Relaxed crystal structures

Ba2NiPdO5 (P4/nmm), relaxed in r2SCAN+U:
{"group": "P4/nmm", "origin": 2, "cell": {"a": 5.62, "c": 8.276}, "sites": [["Ba", "2a", 0.75, 0.25, 0], ["Ba", "2b", 0.75, 0.25, 0.5], ["Ni", "2c", 0.25, 0.25, 0.2337], ["Pd", "2c", 0.25, 0.25, 0.7462], ["O", "2c", 0.25, 0.25, 0.0057], ["O", "8j", 0.0014, 0.0014, 0.2756]]}

Ba2NiPdO5 (Cmmm), relaxed in r2SCAN+U:
{"group": "Cmmm", "cell": {"a": 7.849, "b": 8.115, "c": 4.029}, "sites": [["Ba", "4e", 0.25, 0.25, 0], ["Ni", "2c", 0.5, 0, 0.5], ["Pd", "2d", 0, 0, 0.5], ["O", "2a", 0, 0, 0], ["O", "4h", 0.2626, 0, 0.5], ["O", "4j", 0, 0.2544, 0.5]]}

Ba2NiPdO5 (Pmma), relaxed in r2SCAN+U:
{"group": "Pmma", "cell": {"a": 5.118, "b": 5.745, "c": 9.455}, "sites": [["Pd", "2a", 0, 0, 0], ["Ni", "2d", 0, 0.5, 0.5], ["Ba", "2e", 0.25, 0, 0.3501], ["Ba", "2f", 0.25, 0.5, 0.8259], ["O", "2e", 0.25, 0, 0.8376], ["O", "4k", 0.25, 0.2345, 0.083], ["O", "4k", 0.25, 0.285, 0.5642]]}

Ba2NiPdO5 (P2/m), relaxed in r2SCAN+U:
{"group": "P2/m", "cell": {"a": 4.93, "b": 5.761, "c": 9.583, "beta": 90.03}, "sites": [["Ba", "2m", 0.2495, 0, 0.6692], ["Ba", "2n", 0.2448, 0.5, 0.1502], ["Ni", "1a", 0, 0, 0], ["Ni", "1d", 0.5, 0, 0], ["Pd", "1f", 0, 0.5, 0.5], ["Pd", "1h", 0.5, 0.5, 0.5], ["O", "2m", 0.2533, 0, 0.1451], ["O", "4o", 0.2326, 0.2251, 0.9165], ["O", "4o", 0.2498, 0.2653, 0.4154]]}

Ba2NiPdO5 (C2/m), relaxed in r2SCAN+U:
{"group": "C2/m", "cell": {"a": 9.927, "b": 5.679, "c": 10.099, "beta": 111.52}, "sites": [["Pd", "2a", 0, 0, 0], ["Pd", "2d", 0, 0.5, 0.5], ["Ni", "4i", 0.0716, 0, 0.273], ["Ba", "4i", 0.3755, 0, 0.1179], ["Ba", "4i", 0.7897, 0, 0.3603], ["O", "4i", 0.8736, 0, 0.1176], ["O", "8j", 0.1186, 0.2203, 0.1518], ["O", "8j", 0.0718, 0.2491, 0.3982]]}

Ba2NiPdO5 (C2/m), relaxed in r2SCAN+U:
{"group": "C2/m", "cell": {"a": 9.718, "b": 5.722, "c": 37.924, "beta": 97.7}, "sites": [["Pd", "2a", 0, 0, 0], ["Pd", "2d", 0, 0.5, 0.5], ["Pd", "4i", 0.4539, 0, 0.3165], ["Pd", "4i", 0.8042, 0, 0.3773], ["Pd", "4i", 0.1519, 0, 0.4386], ["Ni", "4i", 0.0281, 0, 0.0672], ["Ni", "4i", 0.0542, 0, 0.1308], ["Ni", "4i", 0.074, 0, 0.1949], ["Ni", "4i", 0.0844, 0, 0.2593], ["Ba", "4i", 0.6812, 0, 0.036], ["Ba", "4i", 0.3745, 0, 0.0977], ["Ba", "4i", 0.7324, 0, 0.1604], ["Ba", "4i", 0.4231, 0, 0.22], ["Ba", "4i", 0.7787, 0, 0.2823], ["Ba", "4i", 0.1281, 0, 0.3486], ["Ba", "4i", 0.4787, 0, 0.4081], ["Ba", "4i", 0.8267, 0, 0.4697], ["O", "4i", 0.167, 0, 0.037], ["O", "8j", 0.9391, 0.2238, 0.0354], ["O", "4i", 0.8927, 0, 0.0976], ["O", "8j", 0.1155, 0.2178, 0.0993], ["O", "4i", 0.2135, 0, 0.1642], ["O", "8j", -0.008, 0.2188, 0.1614], ["O", "4i", 0.9245, 0, 0.2211], ["O", "8j", 0.1579, 0.2131, 0.2282], ["O", "8j", 0.0487, 0.25, 0.29], ["O", "8j", 0.3647, 0.2498, 0.3443], ["O", "8j", 0.7409, 0.2497, 0.4101], ["O", "8j", 0.0713, 0.2508, 0.4681]]}

Ba2NiPdO5 (C2/m), relaxed in r2SCAN+U:
{"group": "I2/m", "cell": {"a": 9.56, "b": 5.796, "c": 10.279, "beta": 88.89}, "sites": [["Pd", "2a", 0, 0, 0], ["Pd", "2c", 0, 0, 0.5], ["Ni", "4i", 0.999, 0, 0.2482], ["Ba", "4i", 0.329, 0, 0.0838], ["Ba", "4i", 0.6515, 0, 0.3384], ["O", "4i", 0.8362, 0, 0.1252], ["O", "8j", 0.0809, 0.2192, 0.133], ["O", "8j", 0.9355, 0.2257, 0.367]]}

Ba2NiPdO5 (P-1), relaxed in r2SCAN+U:
{"group": "P-1", "cell": {"a": 5.658, "b": 7.138, "c": 8.808, "alpha": 97.52, "beta": 118.11, "gamma": 67.73}, "sites": [["Pd", "1a", 0, 0, 0], ["Pd", "1g", 0, 0.5, 0.5], ["Ni", "2i", 0.0305, 0.2356, 0.2505], ["Ba", "2i", 0.7174, 0.9281, 0.2588], ["Ba", "2i", 0.3616, 0.5189, 0.1681], ["O", "2i", 0.6766, 0.2052, 0.0393], ["O", "2i", 0.1657, 0.2193, 0.0864], ["O", "2i", 0.1917, 0.9442, 0.2574], ["O", "2i", 0.9249, 0.5173, 0.2528], ["O", "2i", 0.9019, 0.2499, 0.4128]]}

Ba2NiPdO5 (P21/c), relaxed in r2SCAN+U:
{"group": "P2_1/c", "cell": {"a": 8.501, "b": 9.548, "c": 7.16, "beta": 97.64}, "sites": [["Pd", "2a", 0, 0, 0], ["Pd", "2d", 0.5, 0, 0.5], ["Ni", "4e", 0.2492, -0.0062, 0.246], ["Ba", "4e", 0.655, 0.1576, 0.1379], ["Ba", "4e", 0.0873, 0.1665, 0.6151], ["O", "4e", 0.1218, 0.8332, 0.1134], ["O", "4e", 0.0467, 0.0729, 0.2639], ["O", "4e", 0.2201, 0.0797, 0.9994], ["O", "4e", 0.2747, 0.9354, 0.4981], ["O", "4e", 0.454, 0.9306, 0.2317]]}

Ba2NiPdO5 (P21/c), relaxed in r2SCAN+U:
{"group": "P2_1/n", "cell": {"a": 9.879, "b": 5.634, "c": 9.96, "beta": 88.71}, "sites": [["Pd", "2a", 0, 0, 0], ["Pd", "2d", 0, 0, 0.5], ["Ni", "4e", 1.0051, -0.0553, 0.2541], ["Ba", "4e", 0.3266, -0.0263, 0.1423], ["Ba", "4e", 0.6655, -0.0214, 0.3812], ["O", "4e", 0.0815, 0.7341, 0.1063], ["O", "4e", 0.8507, -0.0328, 0.1433], ["O", "4e", 0.072, 0.1998, 0.1489], ["O", "4e", 0.9253, 0.739, 0.3829], ["O", "4e", 0.1531, -0.0342, 0.3676]]}

Ba2NiPdO5 (P-1), relaxed in r2SCAN+U:
{"group": "P-1", "cell": {"a": 5.565, "b": 5.797, "c": 40.561, "alpha": 95.96, "beta": 93.2, "gamma": 58.7}, "sites": [["Pd", "1a", 0, 0, 0], ["Pd", "1b", 0, 0, 0.5], ["Pd", "2i", -0.0105, 0.1411, 0.303], ["Pd", "2i", 0.0014, 0.0994, 0.368], ["Pd", "2i", -0.0024, 0.0522, 0.4338], ["Ni", "2i", -0.01, 0.0413, 0.0627], ["Ni", "2i", -0.0195, 0.0821, 0.1221], ["Ni", "2i", -0.0419, 0.1278, 0.1818], ["Ni", "2i", 0.9246, 0.1716, 0.2418], ["Ba", "2i", 0.3255, 0.3561, 0.0336], ["Ba", "2i", 0.6537, 0.7271, 0.0912], ["Ba", "2i", 0.3063, 0.4365, 0.1499], ["Ba", "2i", 0.6274, 0.8073, 0.2049], ["Ba", "2i", 0.2748, 0.5079, 0.2634], ["Ba", "2i", 0.6856, 0.7833, 0.3323], ["Ba", "2i", 0.3051, 0.4265, 0.3998], ["Ba", "2i", 0.6917, 0.6801, 0.4668], ["O", "2i", 0.3033, 0.8681, 0.0343], ["O", "2i", 0.8417, 0.3195, 0.0338], ["O", "2i", 0.8415, 0.8761, 0.0324], ["O", "2i", 0.6837, 0.2116, 0.0914], ["O", "2i", 0.1349, 0.2026, 0.0931], ["O", "2i", 0.1348, 0.7714, 0.092], ["O", "2i", 0.2734, 0.9544, 0.1528], ["O", "2i", 0.8255, 0.3931, 0.1515], ["O", "2i", 0.8246, 0.9607, 0.1502], ["O", "2i", 0.6277, 0.3069, 0.2063], ["O", "2i", 0.0948, 0.2892, 0.2139], ["O", "2i", 0.0971, 0.8595, 0.2116], ["O", "2i", 0.8056, 0.4639, 0.2747], ["O", "2i", 0.7916, 1.0195, 0.2687], ["O", "2i", 0.1573, 0.2725, 0.341], ["O", "2i", 0.16, 0.8118, 0.3285], ["O", "2i", 0.8447, 0.3829, 0.4078], ["O", "2i", 0.8416, 0.9269, 0.3935], ["O", "2i", 0.1534, 0.1776, 0.474], ["O", "2i", 0.153, 0.7204, 0.4597]]}

Ba2NiPdO5 (P1), relaxed in r2SCAN+U:
{"group": "P1", "cell": {"a": 5.628, "b": 7.146, "c": 8.779, "alpha": 97.57, "beta": 117.89, "gamma": 67.5}, "sites": [["Ni", "1a", 0, 0, 0], ["Pd", "1a", 0.0081, 0.4874, 0.491], ["Ni", "1a", 0.0343, 0.2234, 0.24], ["Pd", "1a", 0.9489, 0.767, 0.7404], ["Ba", "1a", 0.7204, 0.9194, 0.2483], ["Ba", "1a", 0.2867, 0.0656, 0.7398], ["Ba", "1a", 0.362, 0.512, 0.1649], ["Ba", "1a", 0.6439, 0.4762, 0.8304], ["O", "1a", 0.6896, 0.1913, 0.0319], ["O", "1a", 0.3144, 0.8064, 0.9689], ["O", "1a", 0.1625, 0.2031, 0.0724], ["O", "1a", 0.8364, 0.7951, 0.9338], ["O", "1a", 0.1864, 0.9359, 0.2389], ["O", "1a", 0.8119, 0.0725, 0.76], ["O", "1a", 0.9276, 0.5062, 0.2425], ["O", "1a", 0.0845, 0.4638, 0.7397], ["O", "1a", 0.9072, 0.2392, 0.4049], ["O", "1a", 0.1099, 0.7375, 0.5727]]}

Ba2NiPdO5 (P21/c), relaxed in r2SCAN+U:
{"group": "P2_1/c", "cell": {"a": 7.56, "b": 9.923, "c": 7.57, "beta": 94.88}, "sites": [["Pd", "2a", 0, 0, 0], ["Pd", "2d", 0.5, 0, 0.5], ["Ni", "4e", 0.2514, -0.0006, 0.2458], ["Ba", "4e", 0.1445, 0.3206, 0.1654], ["Ba", "4e", 0.4064, 0.6618, 0.4067], ["O", "4e", 0.2443, 0.0801, -0.001], ["O", "4e", 0.1384, 0.849, 0.1298], ["O", "4e", 0.0193, 0.0682, 0.2529], ["O", "4e", 0.4763, 0.918, 0.2574], ["O", "4e", 0.3579, 0.1453, 0.3728]]}

Ba2NiPdO5 (P-1), relaxed in r2SCAN+U:
{"group": "P-1", "cell": {"a": 5.57, "b": 11.126, "c": 12.177, "alpha": 59.28, "beta": 105.8, "gamma": 76.22}, "sites": [["Pd", "1a", 0, 0, 0], ["Pd", "1g", 0, 0.5, 0.5], ["Pd", "2i", -0.0235, 0.3799, 0.3602], ["Ni", "2i", 0.0113, 0.1229, 0.1294], ["Ni", "2i", 0.0236, 0.2437, 0.2479], ["Ba", "2i", 0.6829, 0.899, 0.2325], ["Ba", "2i", 0.6719, 0.1348, 0.4866], ["Ba", "2i", 0.3289, 0.3432, 0.0242], ["Ba", "2i", 0.3157, 0.6126, 0.256], ["O", "2i", 0.6978, 0.1441, 0.9968], ["O", "2i", 0.156, 0.1437, 0.0006], ["O", "2i", 0.1649, 0.9044, 0.2112], ["O", "2i", 0.3319, 0.0942, 0.2584], ["O", "2i", 0.8571, 0.3378, 0.0481], ["O", "2i", 0.8652, 0.109, 0.254], ["O", "2i", 0.156, 0.3908, 0.2334], ["O", "2i", 0.137, 0.1534, 0.442], ["O", "2i", 0.8412, 0.6052, 0.2856], ["O", "2i", 0.8198, 0.3597, 0.4976]]}

Ba2NiPdO5 (C2/c), relaxed in r2SCAN+U:
{"group": "C2/c", "cell": {"a": 13.749, "b": 5.609, "c": 20.185, "beta": 134.24}, "sites": [["Pd", "4a", 0, 0, 0], ["Pd", "4e", 0, 0.0291, 0.25], ["Ni", "8f", -0.0026, 0.0377, 0.1231], ["Ba", "8f", 0.67, -0.0021, 0.0111], ["Ba", "8f", 0.3332, 0.029, 0.2209], ["O", "8f", 0.9167, 0.2679, 0.1502], ["O", "8f", 0.1506, 0.0329, 0.2526], ["O", "8f", 0.9281, 0.7947, 0.1474], ["O", "8f", 0.0746, 0.2486, 0.0973], ["O", "8f", 0.8504, 1.0026, 0.9953]]}

Ba2NiPdO5 (P-1), relaxed in r2SCAN:
{"group": "P-1", "cell": {"a": 5.645, "b": 7.137, "c": 8.757, "alpha": 97.52, "beta": 117.68, "gamma": 67.74}, "sites": [["Pd", "1a", 0, 0, 0], ["Pd", "1g", 0, 0.5, 0.5], ["Ni", "2i", 0.0268, 0.2374, 0.2504], ["Ba", "2i", 0.714, 0.9304, 0.2612], ["Ba", "2i", 0.3586, 0.52, 0.169], ["O", "2i", 0.6766, 0.205, 0.04], ["O", "2i", 0.1639, 0.2203, 0.0866], ["O", "2i", 0.1878, 0.9472, 0.2582], ["O", "2i", 0.9176, 0.5185, 0.2506], ["O", "2i", 0.8966, 0.252, 0.4127]]}

Ba2NiPdO5 (C2/m), relaxed in r2SCAN+U:
{"group": "C2/m", "cell": {"a": 9.693, "b": 5.757, "c": 9.898, "beta": 90.47}, "sites": [["Ba", "4i", 0.3256, 0, 0.1191], ["Ba", "4i", 0.3561, 0, 0.6428], ["Ni", "4i", 0.0361, 0, 0.7451], ["Pd", "2a", 0, 0, 0], ["Pd", "2c", 0, 0, 0.5], ["O", "4i", 0.1772, 0, 0.8947], ["O", "8j", 0.0587, 0.2203, 0.1477], ["O", "8j", 0.0999, 0.2257, 0.6223]]}
